Relaxed point defects in HfWC2 (P63/mmc)

Each is one defect in a periodic cell, named by the atoms that it adds and removes. Nearby atoms may have rearranged, and its site needn't be the most stable one. Unless it was free, the lattice is the bulk crystal's, which may come from another functional.

One interstitial H atom (C28HHf14W14), relaxed in r2SCAN with the lattice free:
57
Lattice="6.246 5.4092 0 1.5615 -8.1138 0 0 0 -10.6252" pbc="T T T"
Hf 0 0.001 -10.604
C 1.561 -4.507 -9.258
C 4.685 -4.507 -9.258
C 3.124 -1.802 -9.258
C 6.245 -1.801 -9.258
C 1.564 0.903 -9.258
C 4.685 0.902 -9.258
C 6.246 3.605 -9.258
W 1.561 -6.309 -7.983
W 3.123 -3.605 -7.983
W 6.246 -3.606 -7.983
W 1.563 -0.901 -7.983
W 4.685 -0.901 -7.983
W 3.123 1.804 -7.983
W 6.247 1.805 -7.983
C 1.561 -4.507 -6.707
C 4.685 -4.507 -6.707
C 3.124 -1.802 -6.707
C 6.245 -1.801 -6.707
C 1.564 0.903 -6.707
C 4.685 0.902 -6.707
C 6.246 3.605 -6.707
Hf 0 0.001 -5.361
Hf 3.123 -5.404 -5.341
Hf 1.565 -2.706 -5.341
Hf 4.682 -2.706 -5.341
Hf 3.127 0 -5.34
Hf 6.246 0.005 -5.34
Hf 4.682 2.703 -5.34
C 1.562 -6.289 -3.965
C 3.123 -3.605 -3.953
C 6.228 -3.616 -3.965
C 1.58 -0.911 -3.965
C 4.688 -0.902 -3.957
C 3.12 1.802 -3.957
C 6.246 1.807 -3.957
W 1.561 -4.494 -2.67
W 4.675 -4.514 -2.67
W 3.135 -1.807 -2.67
W 6.228 -1.79 -2.67
H 0 0.001 -2.67
W 1.582 0.912 -2.67
W 4.685 0.902 -2.67
W 6.245 3.585 -2.67
C 1.562 -6.289 -1.375
C 3.123 -3.605 -1.387
C 6.228 -3.616 -1.375
C 1.58 -0.911 -1.375
C 4.688 -0.902 -1.383
C 3.12 1.802 -1.383
C 6.246 1.807 -1.383
Hf 3.123 -5.404 0.001
Hf 1.565 -2.706 0.001
Hf 4.682 -2.706 0.001
Hf 3.127 0 0
Hf 6.246 0.005 0
Hf 4.682 2.703 0
